Relaxed structures: amorphous Si44.5Al40.5Y15 oxide

A learned potential made each cell by melting and quenching, and set its density. DFT then relaxed only the atoms.

A cell of the glass (Al12O50Si13Y4), relaxed in r2SCAN:
79
Lattice="10.1635 0 0 0 10.1635 0 0 0 10.1635" pbc="T T T"
Si 8.66 0.444 0.11
Y 1.15 3.558 0.222
O 0.17 7.397 0.369
O 0.056 0.231 0.49
Y 2.682 6.986 0.811
O 2.46 1.707 0.94
O 4.481 8.597 0.983
O 4.314 5.733 1.235
Si 4.067 1.616 1.28
O 4.665 3.094 1.425
Si 5.351 4.571 1.38
O 7.79 0.533 1.464
O 1.54 5.233 1.627
O 9.929 3.485 1.781
Al 10.051 7.583 2.099
O 4.529 0.641 2.43
O 6.385 4.836 2.61
O 1.514 7.975 2.554
Si 0.318 4.71 2.656
O 9.422 6.009 2.728
Al 4.78 9.103 2.703
O 8.86 8.47 2.954
Al 7.769 9.846 2.986
O 6.41 8.671 3.15
Y 7.438 6.76 3.541
O 3.749 8.134 3.664
O 0.271 1.466 4.005
O 0.95 4.406 4.088
Si 2.198 8.134 4.068
Al 6.569 3.922 4.166
O 3.026 1.709 4.304
O 8.191 3.483 4.299
O 7.809 0.621 4.534
O 5.371 2.827 4.641
Si 1.623 1.001 4.688
Al 8.956 2.03 4.711
O 1.757 9.566 4.682
O 3.787 5.334 4.819
O 1.676 6.968 5.032
Al 2.057 5.258 5.09
O 6.393 5.468 5.135
Si 4.404 1.687 5.193
O 5.135 0.256 5.308
Si 4.932 5.661 5.869
Al 6.745 0.201 5.996
O 1.52 1.481 6.27
O 4.981 7.178 6.517
O 9.19 2.102 6.554
O 3.927 2.123 6.748
O 1.992 4.411 6.695
O 7.571 8.992 6.745
O 6.606 1.511 7.246
O 4.646 4.797 7.244
Al 2.355 2.724 7.317
Al 0.225 1.101 7.367
O 10.023 9.653 7.575
Al 7.996 2.401 7.777
Si 8.689 8.815 7.902
O 7.297 4.004 7.969
O 9.279 7.28 8.039
Al 2.858 5.191 8.083
Si 5.047 7.263 8.135
Y 5.19 2.897 8.348
O 5.075 8.833 8.578
O 1.25 1.806 8.657
O 6.425 6.537 8.687
O 3.634 6.659 8.766
O 3.059 3.59 8.863
O 1.146 5.575 9.004
Si 7.214 5.179 9.097
O 8.619 1.765 9.273
Si 9.938 6.466 9.271
O 8.138 9.331 9.362
O 2.659 9.438 9.616
O 8.709 5.433 9.685
Si 4.279 9.498 9.81
Al 1.582 0.578 10
O 4.683 0.952 9.984
O 6.237 4.387 10.149

A cell of the glass (Al12O50Si13Y4), relaxed in r2SCAN:
79
Lattice="10.1635 0 0 0 10.1635 0 0 0 10.1635" pbc="T T T"
O 2.54 3.702 0.145
Si 3.591 4.964 0.138
O 2.766 6.389 0.091
O 7.436 8.862 0.164
Si 7.336 2.606 0.32
O 8.486 3.802 0.339
O 2.344 1.167 0.507
O 9.866 6.115 0.576
O 5.057 0.638 0.88
O 6.006 3.222 0.931
Al 1.346 9.697 0.879
Al 6.396 9.818 1.147
O 7.8 1.322 1.247
O 4.274 5.074 1.648
O 1.18 7.938 1.628
Al 3.671 1.05 1.729
O 0.081 0.089 2.003
Si 0.177 6.716 2.024
O 5.3 8.388 1.995
Y 3.408 7.282 2.059
Al 5.265 3.724 2.396
O 2.658 9.834 2.362
Al 8.629 0.51 2.54
O 1.148 5.601 2.718
O 7.238 9.626 2.801
O 3.885 2.47 2.874
O 9.122 7.067 2.984
Si 6.008 8.712 3.429
Al 1.221 10.138 3.373
O 6.372 3.841 3.713
O 1.356 1.683 3.89
O 3.124 6.611 4.042
O 6.522 7.39 4.125
O 9.102 0.88 4.176
Si 1.869 5.665 4.19
Al 2.841 2.617 4.319
O 9.431 3.49 4.308
O 5.061 9.712 4.268
Al 8.106 6.81 4.371
O 1.043 8.991 4.606
Si 10.054 2.066 4.679
O 2.091 4.156 4.738
Al 7.678 3.882 4.832
O 0.721 6.373 5.217
O 8.253 5.451 5.397
O 8.835 8.129 5.539
O 3.459 1.513 5.647
Si 0.397 7.942 5.591
Al 4.656 0.066 5.838
O 0.367 2.076 6.222
O 7.818 2.963 6.318
O 4.268 3.796 6.507
O 6.325 8.712 6.466
Y 10.149 4.385 6.579
O 4.52 6.597 6.75
Si 7.904 8.78 6.798
O 5.527 1.344 6.868
Si 4.151 2.306 6.98
O 3.943 9.171 7.013
O 8.306 0.169 7.102
O 0.7 8.305 7.1
Al 7.254 1.712 7.324
Si 5.008 7.988 7.285
Al 3.734 5.208 7.417
O 1.955 5.375 7.539
Y 0.398 0.375 7.788
O 8.171 7.845 8.077
O 3.315 2.018 8.323
O 9.498 5.302 8.446
O 5.591 7.848 8.804
O 0.764 2.171 8.882
Y 1.078 6.912 8.889
O 7.254 2.04 8.989
O 4.462 4.868 8.982
Si 7.115 7.663 9.342
O 1.023 9.226 9.427
Si 2.21 2.336 9.522
Si 8.736 5.249 9.872
O 7.395 6.17 9.898

A cell of the glass (Al11O50Si13Y5), relaxed in r2SCAN:
79
Lattice="10.2014 0 0 0 10.2014 0 0 0 10.2014" pbc="T T T"
Si 2.775 4.87 0.02
O 4.113 4.049 0.125
O 3.384 9.28 0.119
Si 4.718 10.19 0.451
O 7.398 4.896 0.572
O 5.995 9.287 0.629
O 0.54 0.859 0.967
Al 7.536 8.688 1.026
Y 2.172 7.692 1.191
Y 5.611 3.42 1.469
O 2.231 5.382 1.502
O 4.486 1.084 1.64
Si 7.84 5.602 1.974
O 7.556 7.23 2.073
O 8.133 9.843 2.334
Si 0.759 1.488 2.444
O 9.345 5.415 2.499
O 1.72 2.753 2.554
O 6.682 1.867 2.842
O 3.456 8.015 2.821
O 6.78 4.794 2.94
O 9.449 1.872 2.983
Al 2.393 4.303 3.01
O 0.63 7.793 3.099
Al 5.202 0.88 3.229
Si 8.076 1.058 3.197
O 1.337 0.199 3.324
O 4.15 4.382 3.25
O 5.638 9.413 3.487
Al 0.043 6.192 3.761
Si 4.637 8.176 3.848
Al 5.472 5.226 4.042
O 5.656 6.949 4.01
Y 7.65 8.404 4.08
Si 0.751 9.101 4.116
O 1.422 5.21 4.271
O 4.586 1.605 4.662
O 7.715 0.823 4.781
O 9.559 9.407 4.808
O 9.122 6.692 5.05
O 4.264 8.481 5.393
O 1.701 8.676 5.371
O 5.951 4.686 5.61
Y 6.394 2.487 5.743
O 2.283 3.094 5.694
Al 3.483 1.953 6.037
Al 1.753 4.689 6.029
Si 3.013 8.977 6.202
O 7.531 8.316 6.251
Si 8.595 7.107 6.556
O 3.137 0.299 6.732
O 2.824 5.886 6.766
Y 8.589 10.179 6.877
O 0.369 4.834 7.081
O 4.68 2.471 7.16
Al 6.28 5.309 7.235
O 6.972 1.229 7.385
O 7.894 5.953 7.36
O 9.683 7.924 7.533
O 3.138 8.309 7.734
O 5.131 6.421 7.904
Si 3.566 6.646 7.944
O 6.631 3.799 8.047
Al 5.81 2.052 8.48
Al 3.188 10.077 8.616
Si 0.255 4.694 8.676
O 1.718 0.695 8.834
O 9.322 0.363 8.86
O 9.338 3.665 9.134
O 4.691 0.729 9.162
Si 9.728 7.697 9.173
O 1.662 4.158 9.317
O 0.057 6.19 9.418
Al 7.681 3.722 9.467
O 3.013 6.39 9.5
Si 0.46 0.234 9.681
O 8.349 8.066 9.853
O 0.656 8.705 9.891
O 6.646 2.39 10.055

A cell of the glass (Al12O50Si13Y4), relaxed in r2SCAN:
79
Lattice="10.1635 0 0 0 10.1635 0 0 0 10.1635" pbc="T T T"
Al 5.536 0.263 0
Al 10.129 0.149 0.092
Al 3.17 2.531 0.058
Al 10.054 3.36 0.138
O 4.012 1.02 0.245
O 9.855 6.79 0.308
O 7.112 7.136 0.506
O 1.625 3.595 0.553
O 6.162 2.792 0.715
O 8.541 4.018 0.802
O 10.068 1.697 0.919
Al 8.641 7.745 1.087
O 6.663 0.148 1.357
O 4.223 7.283 1.355
O 9.865 9.12 1.45
O 3.7 3.203 1.74
Si 5.299 3.184 2.07
Al 2.273 4.19 2.078
O 2.137 8.42 2.239
O 5.72 4.635 2.549
Y 6.105 6.679 2.45
O 2.468 5.798 2.59
Si 3.183 7.195 2.583
O 7.978 7.924 2.787
Si 0.634 8.69 2.771
Si 6.355 0.519 2.893
O 5.505 1.906 3.035
Y 9.786 1.839 3.304
O 1.199 3.583 3.307
O 0.131 7.309 3.45
O 5.474 9.453 3.497
O 7.643 0.847 3.846
O 0.498 9.889 3.836
O 8.051 5.717 3.872
O 4.118 7.423 3.939
Si 8.764 7.161 4.014
O 3.49 3.264 4.711
Si 4.463 8.918 4.666
O 8.791 2.978 4.767
Si 1.884 3.323 4.803
O 3.075 9.684 4.769
O 1.257 1.83 4.936
Al 7.959 4.475 5.125
O 6.486 3.539 5.232
Al 1.568 0.168 5.252
Al 7.333 1.891 5.35
O 8.661 7.733 5.511
Al 4.876 3.16 5.741
O 1.431 4.286 5.985
O 5.433 1.49 6.073
O 5.232 8.864 6.068
O 8.158 5.382 6.564
O 8.1 1.118 6.728
O 1.201 0.088 6.933
Si 8.438 6.908 6.94
Al 5.156 0.107 7.133
O 4.524 4.288 7.078
O 9.826 6.977 7.792
O 7.295 7.601 7.81
Y 2.124 4.297 7.949
O 3.582 10.008 7.931
Si 2.104 0.469 8.192
Si 7.912 0.988 8.295
O 6.29 0.657 8.529
O 2.162 2.063 8.622
Si 5.031 4.76 8.557
O 4.847 6.365 8.776
O 0.081 4.578 8.935
O 6.571 4.498 9.008
O 1.896 6.396 8.957
O 8.167 2.431 9.066
Si 0.261 6.224 9.088
Al 6.259 7.411 9.148
O 8.833 10.112 9.121
O 3.926 3.956 9.421
O 1.512 9.805 9.513
Y 3.243 8.082 9.61
O 5.27 8.787 9.556
Si 7.351 3.488 10.021

A cell of the glass (Al12O50Si13Y4), relaxed in r2SCAN:
79
Lattice="10.1635 0 0 0 10.1635 0 0 0 10.1635" pbc="T T T"
Al 6.074 3.609 0.119
O 2.992 0.585 0.599
O 5.181 2.226 0.639
O 9.433 2.198 0.594
O 2.504 6.145 0.611
Si 9.172 0.58 0.666
Al 1.49 4.63 0.87
O 9.917 4.823 0.881
O 0.294 9.845 1.051
Al 5.395 8.113 1.232
Si 4.421 1.016 1.318
Si 9.03 3.572 1.355
O 7.379 3.822 1.378
Y 1.872 8.582 1.531
O 5.232 9.809 1.463
O 6.876 7.34 1.689
O 8.014 0.334 1.765
O 4.048 7.483 2.245
O 1.855 3.822 2.453
O 3.856 1.556 2.772
O 9.336 3.359 2.962
O 0.693 7.506 3.13
Al 3.481 3.47 3.205
Si 7.117 7.13 3.264
Al 7.895 10.079 3.397
Si 4.219 6.659 3.635
O 8.304 6.087 3.678
Y 7.201 3.672 3.839
O 2.045 9.788 3.828
O 5.117 3.509 3.908
O 3.376 5.312 3.908
O 5.807 6.308 3.854
O 7.229 8.583 3.947
Al 0.733 3.384 3.952
Al 9.955 6.39 4.215
O 9.533 10.037 4.237
Al 3.081 0.953 4.263
Al 0.665 8.846 4.332
O 7.665 1.374 4.465
O 2.537 2.662 4.562
O 3.75 7.736 4.738
O 0.245 4.859 5.004
O 0.011 2.292 5.164
Si 9.112 1.134 5.258
O 10.116 7.679 5.492
O 4.164 0.179 5.582
Y 3.877 4.19 5.956
Si 3.978 8.701 5.985
O 7.812 3.593 6.131
Al 9.414 4.361 6.564
O 9.086 0.524 6.744
O 5.397 2.613 6.664
O 5.235 8.243 6.83
O 2.554 8.568 6.774
O 5.742 5.092 6.913
Al 5.104 0.93 7.084
O 8.603 5.886 7.077
Al 9.489 7.367 7.119
Si 6.547 3.673 7.191
O 2.659 3.316 7.302
O 6.635 0.394 7.594
O 8.163 8.408 7.683
O 0.098 3.536 7.799
Y 6.436 6.925 7.895
Si 8.101 10.057 7.878
Si 2.181 7.745 8.129
O 0.68 7.274 8.157
O 3.986 0.544 8.31
O 3.215 6.467 8.309
Si 1.501 2.973 8.364
O 1.472 1.303 8.615
O 6.904 3.537 8.737
Si 2.667 0.38 9.164
O 2.326 8.89 9.32
O 8.622 0.172 9.355
O 1.959 3.597 9.769
Si 3.853 6.115 9.82
O 4.952 7.388 9.844
O 4.83 4.864 10.035

A cell of the glass (Al11O50Si13Y5), relaxed in r2SCAN:
79
Lattice="10.2014 0 0 0 10.2014 0 0 0 10.2014" pbc="T T T"
O 7.971 3.657 0.405
Al 0.254 0.026 0.45
O 0.585 6.916 0.482
O 8.995 9.317 0.465
Si 7.668 8.581 0.94
O 3.583 1.71 1.149
O 3.644 5.338 1.15
Y 10.054 3.199 1.243
Al 7.67 5.254 1.19
O 8.263 7.086 1.359
Si 9.839 6.704 1.779
O 1.182 0.631 1.858
O 3.368 9.35 1.905
Si 2.851 0.682 2.122
O 9.362 5.172 2.054
O 6.218 5.39 2.078
O 6.98 9.225 2.208
Si 4.658 5.529 2.389
O 9.223 1.669 2.878
O 4.434 7.082 2.901
O 0.211 7.539 2.994
Si 3.801 8.49 3.201
O 1.114 3.062 3.31
Al 0.739 1.307 3.55
O 2.695 0.984 3.744
O 4.241 4.599 3.677
O 6.95 2.872 3.867
Al 6.627 9.399 3.853
O 4.892 9.443 3.991
Si 8.182 1.92 4.076
Al 0.832 8.432 4.329
O 2.583 8.418 4.297
O 7.665 0.428 4.583
Y 2.316 4.203 4.627
O 0.267 10.072 4.604
O 7.019 8.227 5.127
O 9.119 2.453 5.345
Y 5.679 3.752 5.331
O 6.139 5.745 5.815
O 0.006 7.686 5.771
Y 3.69 10.054 5.776
O 9.895 5.024 5.896
O 3.695 3.243 6.035
Si 6.115 7.287 6.132
Y 8.75 9.49 6.161
O 2.102 6.118 6.283
O 5.459 0.975 6.403
O 1.234 3.111 6.423
Si 9.853 3.447 6.398
O 4.576 7.847 6.381
Si 0.484 6.323 6.544
O 2.361 8.702 7.332
Al 2.684 2.747 7.366
O 2.579 0.977 7.51
Al 3.254 7.102 7.457
O 6.956 7.603 7.535
O 0.084 0.164 7.595
O 6.553 3.098 7.648
Si 6.23 1.46 7.732
O 7.734 0.721 7.786
O 9.251 3.118 7.833
O 0.123 6.421 8.117
Si 1.632 9.958 8.086
Al 9.246 1.464 8.392
O 4.836 6.449 8.665
O 3.189 3.377 8.912
O 2.527 6.152 8.921
Si 6.368 7.003 8.941
O 5.369 1.245 9.077
Al 6.892 3.925 9.232
Si 0.974 5.918 9.446
O 7.208 5.706 9.462
Al 3.884 5.053 9.639
O 1.569 9.708 9.645
Al 4.341 2.374 9.929
O 0.765 4.435 9.926
O 9.877 1.528 9.981
O 5.293 3.882 9.952
O 6.551 8.201 10.014
